Relaxed structures: amorphous SiO2/HfO2 with an oxide layer of 75% Sn and 25% Po

Each slab has the added oxide between SiO2 below and HfO2 above. Learned potentials melted, quenched and relaxed it. DFT then relaxed only its middle, for up to 12 steps.

A slab (Hf24O112Po2Si24Sn6), relaxed in r2SCAN:
168
Lattice="10.5 0 0 0 10.5 0 0 0 29" pbc="T T F"
O 3.533 9.895 5.014
O 1.272 0.677 5.103
O 3.287 2.171 5.07
O 3.229 7.18 5.363
O 9.991 2.781 5.457
Si 2.821 0.724 5.617
O 2.45 4.68 5.58
O 9.232 0.253 5.806
O 5.011 3.895 5.758
Si 0.002 1.269 5.864
O 7.404 2.807 5.913
Si 3.462 3.5 5.977
Si 3.416 8.642 6.044
Si 2.376 6.126 6.275
Si 8.826 3.444 6.385
O 0.836 6.633 6.437
O 8.62 5.064 6.484
Si 6.089 3.212 6.761
O 1.993 8.897 6.84
O 7.237 9.408 6.931
O 4.726 8.61 6.978
Si 8.752 9.887 7.106
O 3.221 0.674 7.223
O 6.768 6.92 7.177
O 9.786 8.64 7.278
O 0.48 1.343 7.423
Si 0.744 7.982 7.367
O 5.498 1.942 7.583
O 3.233 3.182 7.576
Si 7.53 5.58 7.599
Si 6.188 8.374 7.595
O 6.457 4.384 7.812
O 3.021 6.167 7.79
O 9.069 2.975 7.927
Si 3.953 1.817 8.125
O 8.807 0.345 8.425
Si 9.789 1.639 8.484
O 1.1 7.62 8.903
O 8.342 5.781 8.997
Si 2.433 6.737 9.191
O 6.022 8.46 9.208
O 3.957 1.515 9.685
O 3.57 7.617 9.908
O 10.255 1.915 9.991
O 1.933 5.496 10.074
Si 4.934 8.32 10.412
Si 8.363 5.405 10.56
O 9.465 4.27 10.972
O 6.895 4.824 10.998
O 4.592 9.789 10.976
Si 4.275 0.861 11.139
O 4.189 4.784 11.212
Si 9.634 2.675 11.283
O 2.088 3.267 11.423
Si 2.574 4.774 11.351
O 8.544 6.792 11.382
O 8.167 2.075 11.597
O 5.548 7.428 11.631
O 5.56 1.582 11.825
O 2.934 1.025 12.03
Po 5.649 5.546 12.383
O 0.152 2.29 12.517
Si 6.945 1.835 12.632
Si 1.847 2.121 12.588
O 2.165 5.628 12.664
Si 8.748 7.13 12.956
O 1.625 8.114 13.17
O 10.112 6.332 13.294
O 8.82 8.683 13.315
O 6.745 3.221 13.546
Si 1.176 6.578 13.515
O 1.234 0.592 13.745
O 7.343 0.699 13.692
O 7.468 6.467 13.779
O 2.276 2.941 13.983
Sn 2.139 9.465 14.445
O 3.894 10.246 14.38
Sn 8.097 9.705 14.846
O 4.893 6.383 14.912
Sn 0.158 1.62 15.059
O 9.484 3.134 15.079
O 1.426 6.259 15.061
O 6.173 9.081 15.17
Sn 7.533 3.103 15.369
O 4.47 2.334 15.504
Si 2.961 2.89 15.479
O 9.785 10.454 15.543
Sn 6.701 6.876 15.661
Sn 3.185 6.368 15.861
Po 5.036 0.236 15.992
O 2.575 8.398 16.131
O 7.19 1.354 16.25
O 1.925 1.757 16.188
O 2.817 4.362 16.213
O 7.282 4.889 16.188
O 8.189 8.125 16.265
O 6.241 6.782 17.709
O 3.576 6.499 17.844
O 3.655 10.291 17.891
O 6.276 10.069 18.005
O 0.973 3.11 18.128
O 6.271 3.092 18.115
O 8.733 3.091 18.052
O 1.124 6.557 18.076
O 1.09 10.114 18.065
O 8.761 10.142 18.189
O 3.48 3.019 18.272
Hf 7.513 4.814 18.35
O 8.721 6.532 18.265
Hf 2.129 8.38 18.283
Hf 2.156 1.385 18.436
Hf 7.469 1.354 18.411
Hf 2.171 4.73 18.45
Hf 7.625 8.389 18.364
Hf 4.888 6.649 19.494
Hf 4.915 3.107 19.611
Hf 10.07 3.095 19.62
Hf 10.175 6.572 19.628
Hf 4.888 10.095 19.578
Hf 10.153 10.105 19.626
O 6.007 4.988 19.714
O 5.998 1.31 19.846
O 0.756 8.344 19.801
O 6.04 8.301 19.779
O 0.745 1.349 19.893
O 0.754 4.829 19.914
O 3.472 8.351 19.863
O 3.488 4.933 20.014
O 3.463 1.227 20.064
O 8.727 1.389 20.071
O 8.719 4.756 20.071
O 8.768 8.362 20.071
O 4.628 3.092 21.713
O 9.881 3.086 21.73
O 4.629 6.593 21.709
O 9.88 6.588 21.73
O 4.627 10.094 21.713
O 9.879 10.085 21.727
O 2.103 3.092 21.911
O 7.354 3.094 21.918
O 2.1 6.591 21.907
O 7.356 6.596 21.919
O 2.1 10.088 21.908
O 7.353 10.098 21.92
Hf 3.22 1.341 22.194
Hf 8.471 1.344 22.214
Hf 3.219 4.843 22.194
Hf 8.471 4.844 22.214
Hf 3.219 8.341 22.192
Hf 8.471 8.347 22.212
Hf 0.64 3.088 23.309
Hf 5.881 3.095 23.301
Hf 0.639 6.589 23.308
Hf 5.881 6.596 23.298
Hf 0.638 10.087 23.307
Hf 5.879 10.097 23.302
O 1.79 1.338 23.726
O 4.59 1.348 23.67
O 7.031 1.348 23.736
O 9.848 1.338 23.682
O 1.786 4.843 23.726
O 4.588 4.848 23.668
O 7.028 4.846 23.731
O 9.843 4.837 23.687
O 1.788 8.336 23.726
O 4.588 8.346 23.666
O 7.028 8.347 23.732
O 9.844 8.345 23.686

A slab (Hf24O112Po2Si24Sn6), relaxed in r2SCAN:
168
Lattice="10.5 0 0 0 10.5 0 0 0 29" pbc="T T F"
O 6.418 1.572 5.244
O 4.098 6.416 5.245
O 6.151 4.342 5.27
O 1.29 6.825 5.289
O 8.534 3.008 5.417
O 9.166 7.465 5.389
O 7.341 9.453 5.551
O 0.769 2.7 5.816
Si 6.956 3.012 5.813
O 6.619 6.899 5.821
O 4.811 10.078 5.809
O 10.021 4.987 5.879
Si 5.498 5.743 5.877
Si 6.309 0.128 6.003
Si 10.364 6.546 6.019
Si 2.75 7.057 5.984
Si 7.791 7.989 6.104
Si 9.867 3.431 6.224
O 2.774 8.665 6.215
O 2.642 0.963 6.274
Si 3.431 10.082 6.638
Si 2.055 2.389 6.772
O 3.116 3.634 6.792
O 6.863 2.955 7.446
O 5.06 5.32 7.384
O 2.64 6.227 7.378
O 6.517 0.387 7.588
O 10.346 6.828 7.63
Si 3.524 4.917 7.737
O 8.091 8.083 7.711
O 9.66 3.035 7.799
O 3.594 10.123 8.244
O 1.585 2.335 8.33
Si 6.589 1.735 8.474
Si 9.029 7.041 8.55
O 8.13 5.674 8.724
Si 0.232 2.833 9.054
O 5.237 1.984 9.335
O 3.361 4.544 9.267
O 7.713 1.28 9.491
O 1.402 9.459 9.538
Si 2.97 9.882 9.698
O 9.691 7.765 9.864
O 5.869 4.846 10.01
O 10.09 1.776 10.094
O 0.546 4.082 10.102
Si 7.455 5.045 10.098
O 3.756 8.633 10.404
O 3.208 0.773 10.53
O 8.122 3.61 10.454
Si 4.35 4.676 10.532
Si 0.514 8.486 10.518
Si 8.567 2.039 10.592
Si 4.501 1.743 10.771
O 1.591 7.364 11.047
O 4.191 3.259 11.325
O 3.913 6.029 11.293
O 7.703 6.077 11.321
Si 3.18 7.471 11.395
Si 0.367 4.332 11.703
O 0.064 9.485 11.701
O 5.385 0.979 11.888
O 8.236 1.311 11.997
O 10.204 5.763 11.985
O 9.84 3.276 12.408
Si 8.766 6.272 12.526
O 1.755 4.22 12.579
O 3.43 7.956 12.909
O 8.864 7.753 13.071
Sn 9.412 9.611 13.25
Sn 6.713 1.201 13.291
O 10.153 0.975 13.659
Si 9.5 2.485 13.773
O 8.357 5.336 13.793
O 7.559 10.019 13.992
O 7.993 2.416 14.402
O 3.788 4.84 14.517
O 5.49 2.063 14.617
Po 1.874 4.294 14.609
Hf 3.28 8.354 14.771
O 2.453 2.287 14.916
O 0 2.948 14.965
O 2.454 10.259 15.046
O 10.349 9.504 15.065
O 4.956 9.685 15.064
O 1.628 7.273 15.18
Si 7.745 5.707 15.254
O 7.198 7.217 15.271
Hf 0.813 0.922 15.417
Sn 4.028 1.003 15.408
O 6.564 4.617 15.545
Hf 6.867 9.081 15.881
O 4.356 7.249 16.023
Sn 4.692 5.219 16.253
Hf 6.768 2.606 16.436
O 8.903 5.505 16.358
Po 0.039 7.823 16.395
O 6.658 0.573 16.539
O 4.834 3.365 16.952
O 8.625 9.014 17.149
O 0.634 1.469 17.238
O 3.964 1.098 17.357
O 8.535 2.929 17.533
O 1.201 9.014 17.481
O 3.135 5.636 17.657
O 6.018 8.658 17.659
O 5.749 5.925 17.819
O 0.366 5.916 17.964
Hf 4.223 7.452 18.205
Sn 9.118 4.903 18.271
Hf 5.44 10.486 18.334
O 6.231 2.14 18.439
O 3.65 9.315 18.499
Hf 4.205 2.634 18.909
O 2.336 3.402 18.901
O 8.101 6.73 18.959
Hf 0.773 2.048 19.087
Hf 8.408 8.763 19.105
Hf 1.833 5.402 19.162
O 7.277 10.496 19.343
Sn 7.946 2.016 19.451
O 2.49 7.263 19.49
Hf 1.751 9.166 19.464
O 7.714 4.117 19.582
Hf 6.422 5.71 19.64
O 1.833 0.612 19.749
O 10.421 4.02 19.683
O 10.241 8.304 19.665
O 9.664 0.979 19.753
O 4.625 0.899 19.904
O 4.926 4.233 19.874
O 5.269 7.401 19.915
O 3.306 2.355 21.485
O 8.556 2.355 21.488
O 3.306 5.857 21.485
O 8.556 5.856 21.487
O 3.307 9.355 21.485
O 8.556 9.353 21.487
O 0.584 2.352 21.687
O 5.835 2.354 21.683
O 0.584 5.852 21.686
O 5.835 5.853 21.682
O 0.585 9.353 21.684
O 5.834 9.355 21.681
Hf 4.723 0.605 21.969
Hf 9.973 0.6 21.972
Hf 4.723 4.105 21.968
Hf 9.972 4.101 21.973
Hf 4.722 7.604 21.967
Hf 9.972 7.602 21.973
Hf 2.059 2.352 23.072
Hf 7.309 2.353 23.073
Hf 2.06 5.851 23.072
Hf 7.309 5.853 23.073
Hf 2.061 9.351 23.071
Hf 7.308 9.353 23.072
O 3.357 0.604 23.442
O 8.605 0.603 23.445
O 3.355 4.104 23.44
O 8.604 4.105 23.446
O 3.356 7.604 23.443
O 8.605 7.604 23.447
O 0.914 0.601 23.497
O 6.163 0.605 23.494
O 0.914 4.102 23.5
O 6.164 4.105 23.496
O 0.916 7.602 23.497
O 6.164 7.604 23.494

A slab (Hf24O112Po2Si24Sn6), relaxed in r2SCAN:
168
Lattice="10.5 0 0 0 10.5 0 0 0 29" pbc="T T F"
O 2.559 4.74 5.222
O 4.433 6.752 5.236
O 5.259 4.156 5.292
O 10.474 4.151 5.559
Si 4.066 5.213 5.67
O 2.59 8.597 5.669
O 5.133 9.379 5.732
O 5.955 1.586 5.777
O 10.284 9.016 5.947
O 7.864 3.404 5.97
Si 4.122 8.143 6.075
Si 6.244 3.152 6.156
Si 1.242 4.993 6.174
O 0.971 6.608 6.205
O 7.634 10.082 6.233
Si 6.064 0.06 6.39
Si 1.165 8.214 6.376
Si 9.262 3.897 6.634
Si 8.955 9.348 6.872
O 3.843 5.244 7.269
O 9.126 5.378 7.276
O 8.441 7.936 7.446
O 5.896 3.523 7.702
O 1.379 4.453 7.725
O 4.256 7.725 7.673
O 9.848 2.943 7.848
O 5.434 0.229 7.89
O 1.408 8.662 7.909
O 6.817 6.023 8.05
Si 8.358 6.497 8.126
O 9.446 10.3 8.086
Si 3.867 6.323 8.463
Si 0.545 3.571 8.823
Si 6.134 4.733 8.763
O 2.398 6.549 9.08
Si 5.978 0.039 9.423
O 1.534 2.479 9.437
Si 1.631 7.959 9.358
Si 8.916 0.31 9.531
O 4.862 5.502 9.479
O 7.5 10.022 9.543
O 7.247 4.116 9.7
O 8.621 1.872 9.802
O 8.689 6.492 9.772
O 10.018 4.133 9.957
O 0.223 7.775 10.118
O 5.109 9.423 10.214
O 5.95 1.392 10.328
Si 8.556 3.415 10.275
O 2.525 8.63 10.542
O 9.95 10.432 10.722
O 3.772 2.479 10.819
Si 2.192 2.42 10.916
Si 9.728 6.844 10.985
O 1.734 1.017 11.584
Si 5.009 1.805 11.586
O 1.733 3.739 11.691
O 2.764 6.184 11.742
O 8.244 3.668 11.828
Si 5.125 9.453 11.835
O 0.168 5.825 11.855
Si 2.782 7.787 11.927
Si 0.202 0.64 11.983
O 4.538 0.398 12.302
Si 1.605 5.197 12.33
O 9.02 7.572 12.345
O 10.136 2.09 12.39
O 6.59 9.248 12.444
O 4.181 8.331 12.488
O 5.587 2.764 12.712
Si 8.952 2.947 13.062
O 1.682 8.082 13.053
O 0.087 10.221 13.278
O 6.059 6.317 13.404
Sn 7.285 7.797 13.548
O 7.972 1.84 13.754
O 1.836 5.019 13.918
Hf 10.47 8.299 13.91
O 9.526 4.098 14.014
O 8.475 9.167 14.47
Sn 6.11 2.5 14.6
O 2.413 1.791 14.848
Po 3.244 10.481 14.961
O 4.513 3.87 15.136
O 5.026 0.83 15.155
O 7.052 4.237 15.18
Hf 2.367 3.751 15.312
Sn 5.621 5.697 15.277
O 10.308 6.713 15.304
Po 8.932 0.412 15.452
Sn 8.944 5.187 15.515
O 7.554 6.842 15.521
O 4.228 7.065 15.643
O 0.614 9.223 15.612
O 7.341 1.616 16.057
O 0.559 3.401 16.099
O 3.13 9.665 16.872
Sn 0.481 7.913 17.098
O 8.666 9.596 17.098
O 2.8 4.215 17.316
O 8.792 4.345 17.32
O 5.905 6.413 17.456
Hf 4.135 7.791 17.515
O 5.822 9.007 17.465
O 9.346 1.526 17.631
O 5.792 3.784 17.627
O 2.155 6.963 17.573
O 2.344 1.574 17.669
Hf 7.468 7.839 17.719
O 9.36 6.968 17.756
O 5.705 1.373 17.921
Sn 0.589 2.535 17.858
Hf 7.451 2.597 17.948
Hf 4.102 2.695 18.127
O 0.574 9.356 18.559
O 0.556 4.112 19.02
Hf 2.297 5.406 19.02
Hf 9.267 10.43 19.043
Hf 2.359 10.455 18.99
Hf 5.845 5.165 19.115
Hf 9.316 5.358 19.101
Hf 5.749 10.287 19.101
O 3.95 9.23 19.21
O 4.084 6.549 19.317
O 7.593 9.198 19.309
O 7.61 4.011 19.439
O 0.552 1.231 19.546
O 7.638 1.246 19.511
O 4.037 4.034 19.542
O 7.504 6.559 19.456
O 3.952 1.249 19.602
O 0.576 6.472 19.607
O 2.304 0.122 21.192
O 5.802 0.123 21.192
O 9.306 0.122 21.193
O 2.302 5.373 21.191
O 5.804 5.373 21.191
O 9.305 5.373 21.19
O 2.304 2.647 21.384
O 5.804 2.648 21.387
O 9.301 2.648 21.384
O 2.303 7.899 21.383
O 5.803 7.899 21.386
O 9.303 7.899 21.384
Hf 0.552 1.533 21.674
Hf 4.053 1.533 21.675
Hf 7.552 1.533 21.675
Hf 0.552 6.783 21.673
Hf 4.053 6.784 21.673
Hf 7.553 6.784 21.674
Hf 2.304 4.119 22.774
Hf 5.804 4.12 22.774
Hf 9.303 4.12 22.774
Hf 2.303 9.369 22.775
Hf 5.804 9.37 22.776
Hf 9.304 9.369 22.776
O 0.554 0.164 23.149
O 7.553 0.162 23.149
O 0.552 5.414 23.147
O 4.052 5.413 23.147
O 7.555 5.413 23.147
O 4.053 0.163 23.15
O 0.552 2.972 23.197
O 4.053 2.972 23.2
O 7.553 2.971 23.202
O 0.554 8.221 23.199
O 4.052 8.221 23.199
O 7.554 8.221 23.201

A slab (Hf24O112Po2Si24Sn6), relaxed in r2SCAN:
168
Lattice="10.5 0 0 0 10.5 0 0 0 29" pbc="T T F"
O 8.712 0.802 5.098
O 0.924 1.578 5.213
O 3.571 0.845 5.265
O 9.361 3.34 5.34
O 3.072 6.178 5.254
O 2.744 3.464 5.354
O 8.337 8.736 5.539
O 6.132 10.405 5.496
Si 9.87 1.815 5.678
O 0.664 5.128 5.661
O 8.807 6.131 5.749
O 4.128 8.732 5.724
Si 2.43 1.911 5.782
Si 7.721 10.218 5.841
Si 2.249 4.91 5.902
Si 4.583 10.281 6.023
Si 9.651 4.77 6.084
Si 3.612 7.319 6.31
Si 8.448 7.494 6.58
O 4.711 6.505 7.188
O 9.931 1.533 7.281
O 7.008 7.413 7.274
O 2.352 7.602 7.32
O 2.51 1.845 7.409
O 2.392 4.998 7.527
O 7.852 10.403 7.454
O 4.439 0.126 7.626
O 9.295 4.494 7.656
O 9.434 7.773 7.858
O 7.606 2.42 7.95
O 6.715 4.896 8.038
Si 6.062 6.389 8.049
Si 8.604 1.15 8.135
Si 3.667 1.329 8.428
Si 7.96 3.932 8.409
Si 2.115 6.365 8.359
O 4.771 2.489 8.804
O 0.693 6.431 9.078
Si 9.92 7.37 9.311
O 9.027 0.8 9.607
O 3.108 6.569 9.624
O 6.036 6.916 9.57
O 2.846 0.788 9.709
O 8.475 3.968 9.955
O 10.014 8.761 10.068
O 4.544 4.578 10.288
O 8.976 6.491 10.263
Si 4.95 3.027 10.364
Si 9.604 10.207 10.636
Si 3.686 5.811 10.909
O 6.43 2.77 10.973
Si 8.591 5.155 11.031
O 0.533 0.183 11.11
Si 1.931 0.944 11.054
Si 6.22 6.835 11.177
O 1.436 2.478 11.321
O 4.071 2.451 11.63
O 7.08 5.477 11.588
O 8.463 10.149 11.744
O 4.714 6.738 11.751
O 7.046 8.026 11.809
O 5.774 10.321 11.798
O 2.547 5.293 11.93
O 2.684 0.238 12.293
O 9.488 4.722 12.307
Si 7.08 9.556 12.346
Sn 2.501 3.475 12.594
Sn 4.459 0.634 13.038
Po 6.835 3.219 12.97
O 5.313 4.441 13.649
O 5.956 1.724 13.833
O 0.97 3.754 13.948
Si 9.905 4.303 13.857
O 7.249 9.593 13.941
O 9.98 10.471 13.946
O 3.178 2.334 14.107
O 9.18 2.873 14.228
O 4.348 9.731 14.376
Sn 0.677 8.976 14.508
Hf 0.252 1.618 14.868
O 9.614 5.504 14.861
O 6.795 6.208 15.008
O 1.739 0.003 15.125
Si 5.524 5.253 15.083
O 2.106 7.755 15.195
O 3.958 5.804 15.331
O 9.589 8.256 15.419
Hf 8.143 9.981 15.616
Po 3.395 3.031 16.097
Sn 8.487 6.616 16.112
Si 3.206 6.993 16.145
Sn 3.466 9.904 16.083
O 9.709 0.849 16.314
O 5.641 4.136 16.269
O 4.244 1.264 16.354
O 6.852 0.617 16.452
O 1.521 2.146 16.525
O 4.35 8.08 16.518
O 7.43 8.346 16.738
O 2.418 6.64 17.539
O 7.711 5.561 17.662
O 9.911 6.723 17.732
O 2.104 9.629 17.699
O 4.638 9.943 18.003
Hf 0.383 1.101 18.081
Sn 5.811 1.129 18.059
O 4.432 2.933 18.125
O 9.992 2.801 18.155
Hf 5.955 8.254 18.213
O 10.037 9.655 18.189
O 5.092 6.318 18.306
Hf 0.817 8.035 18.32
Hf 6.082 4.484 18.402
O 7.025 2.592 18.607
O 6.949 10.16 18.968
O 2.067 1.206 19.371
O 2.306 4.607 19.407
Hf 8.786 6.166 19.455
Hf 3.434 6.253 19.532
O 7.513 7.785 19.489
Hf 8.761 2.997 19.634
Hf 3.312 9.857 19.586
Hf 3.209 2.901 19.724
Hf 8.664 9.554 19.667
O 2.21 8.006 19.783
O 7.448 4.664 19.908
O 9.645 1.005 19.984
O 4.633 1.06 20.03
O 4.713 8.247 19.992
O 4.739 4.524 20.102
O 9.972 4.606 20.115
O 10.048 7.93 20.062
O 3.543 2.797 21.716
O 8.797 2.815 21.715
O 3.548 6.287 21.722
O 8.8 6.315 21.714
O 3.542 9.81 21.725
O 8.795 9.804 21.723
O 0.82 2.808 21.917
O 6.072 2.806 21.903
O 0.827 6.309 21.914
O 6.074 6.303 21.905
O 0.821 9.806 21.93
O 6.067 9.807 21.919
Hf 4.951 1.058 22.205
Hf 10.208 1.058 22.208
Hf 4.952 4.553 22.2
Hf 10.208 4.561 22.201
Hf 4.959 8.052 22.203
Hf 10.208 8.056 22.212
Hf 2.292 2.804 23.304
Hf 7.536 2.811 23.296
Hf 2.291 6.3 23.306
Hf 7.542 6.306 23.296
Hf 2.292 9.804 23.313
Hf 7.539 9.808 23.304
O 1.141 1.059 23.738
O 3.582 1.057 23.682
O 6.389 1.063 23.729
O 8.828 1.065 23.67
O 3.581 4.544 23.676
O 1.138 4.559 23.734
O 6.387 4.557 23.725
O 8.828 4.565 23.666
O 3.583 8.048 23.67
O 1.143 8.051 23.743
O 6.392 8.054 23.727
O 8.831 8.057 23.679

A slab (Hf24O112Po2Si24Sn6), relaxed in r2SCAN:
168
Lattice="10.5 0 0 0 10.5 0 0 0 30" pbc="T T F"
O 4.519 5.859 5.415
O 4.384 8.617 5.516
O 6.736 7.377 5.554
O 4.951 3.143 5.749
O 8.844 5.83 5.892
Si 5.155 7.275 5.938
O 5.227 0.574 5.951
O 8.979 3.137 6.091
O 2.621 10.382 6.203
O 0.638 4.596 6.348
Si 4.517 4.554 6.406
Si 4.161 9.939 6.423
Si 8.043 7.101 6.488
O 8.569 0.456 6.597
Si 9.541 4.578 6.607
O 9.036 8.365 6.55
O 1.422 2.11 6.658
Si 5.426 1.963 6.766
Si 8.461 1.982 7.113
O 3.075 4.313 7.099
Si 1.598 0.597 7.239
Si 1.624 3.633 7.213
O 6.899 2.22 7.332
Si 9.264 9.726 7.387
O 0.322 10.137 7.432
O 5.689 4.797 7.513
O 5.017 7.252 7.564
O 7.51 6.721 7.986
O 4.508 1.939 8.12
O 4.37 9.854 8.062
O 9.303 4.631 8.241
Si 6.006 6.187 8.285
O 9.339 2.092 8.494
O 2.257 0.732 8.717
O 1.1 3.578 8.766
Si 3.866 0.668 8.904
O 8.564 9.489 8.854
Si 10.008 3.449 9.126
O 5.587 5.935 9.797
Si 8.918 9.264 10.422
O 4.348 0.833 10.453
O 10.405 8.607 10.484
O 5.519 3.253 10.699
O 9.659 3.544 10.676
O 1.97 6.921 10.843
Si 5.862 4.823 10.966
O 9.93 6.095 10.985
O 8.791 0.174 11.214
O 7.466 4.974 11.169
O 7.892 8.228 11.187
Si 0.437 7.303 11.304
Si 5.145 1.866 11.483
Si 9.055 4.821 11.464
Po 3.588 7.817 11.696
O 6.494 1.109 11.941
O 4.792 5.374 12.05
O 2.466 9.386 12.335
Si 7.886 0.537 12.524
O 4.281 2.183 12.819
Si 7.449 8.112 12.766
O 0.534 7.695 12.874
O 5.885 7.719 12.886
O 9.229 4.63 13.037
Si 1.228 9.081 13.419
O 7.665 9.618 13.353
O 0.117 10.226 13.47
O 8.273 7.015 13.631
O 3.441 7.156 13.599
O 8.511 1.486 13.669
Sn 5.192 6.027 13.905
O 6.778 4.887 14.032
Si 8.29 5.426 14.096
Sn 4.385 2.663 14.718
O 4.107 4.616 14.924
O 1.825 8.965 14.903
Sn 9.519 0.374 14.974
O 0.933 3.893 15.388
O 8.931 5.122 15.517
Sn 3.519 8.336 15.586
O 5.05 7.006 15.705
O 2.978 1.882 15.853
O 5.634 1.802 15.957
Si 10.415 4.901 16.108
O 0.302 1.069 16.303
O 0.385 6.424 16.388
O 8.768 9.994 16.522
O 4.102 9.729 16.753
Sn 4.296 5.437 16.92
Hf 1.379 2.644 17.021
O 2.801 7.077 16.981
O 6.064 4.588 17.108
Sn 4.358 1.11 17.352
O 10.347 4.083 17.521
O 2.858 4.173 17.529
Si 1.201 7.229 17.498
O 0.792 8.779 17.613
Hf 10.051 10.376 18.092
O 2.702 1.621 18.488
O 0.14 1.786 18.684
O 5.361 0.333 18.901
Hf 6.59 4.255 18.98
O 8.385 5.224 19.006
O 4.577 5.555 18.953
O 1.255 6.591 18.971
O 7.991 7.857 19.125
O 7.987 2.704 19.237
O 4.98 2.876 19.235
Hf 9.746 3.743 19.42
O 8.482 10.461 19.382
O 4.827 8.236 19.457
Hf 3.264 3.973 19.57
Po 2.773 9.178 19.558
Hf 6.658 9.2 19.618
O 1.307 3.669 19.812
O 0.874 10.181 19.886
Hf 1.401 1.557 20.508
Hf 8.329 6.597 20.614
Hf 4.939 1.386 20.73
O 6.446 5.425 20.666
Hf 4.816 6.634 20.73
O 3.226 0.144 20.835
Hf 8.099 1.376 20.799
Hf 1.09 6.172 20.92
O 9.916 5.088 20.965
O 3.095 5.394 20.992
O 6.525 0.065 21.119
O 2.807 7.877 21.126
O 9.986 2.271 21.153
O 3.175 2.586 21.183
O 10.103 7.619 21.206
O 6.524 2.604 21.303
O 6.592 7.882 21.254
O 1.299 1.42 22.894
O 4.791 1.418 22.895
O 8.286 1.418 22.896
O 1.295 6.676 22.869
O 4.789 6.671 22.873
O 8.287 6.673 22.87
O 1.296 3.947 23.079
O 4.791 3.944 23.089
O 8.292 3.944 23.084
O 1.298 9.203 23.067
O 4.8 9.201 23.07
O 8.296 9.201 23.068
Hf 3.047 8.084 23.349
Hf 10.046 8.086 23.347
Hf 3.043 2.829 23.381
Hf 6.54 2.83 23.382
Hf 10.044 2.832 23.376
Hf 6.546 8.083 23.351
Hf 1.299 0.162 24.471
Hf 4.798 0.162 24.474
Hf 8.296 0.162 24.473
Hf 1.295 5.425 24.458
Hf 4.791 5.425 24.465
Hf 8.293 5.424 24.46
O 10.045 1.458 24.846
O 3.041 6.716 24.826
O 6.54 6.717 24.828
O 10.042 6.716 24.819
O 3.045 1.456 24.855
O 6.54 1.458 24.857
O 3.04 4.274 24.901
O 6.543 4.277 24.9
O 10.045 4.277 24.894
O 3.049 9.512 24.885
O 6.55 9.513 24.89
O 10.047 9.514 24.885
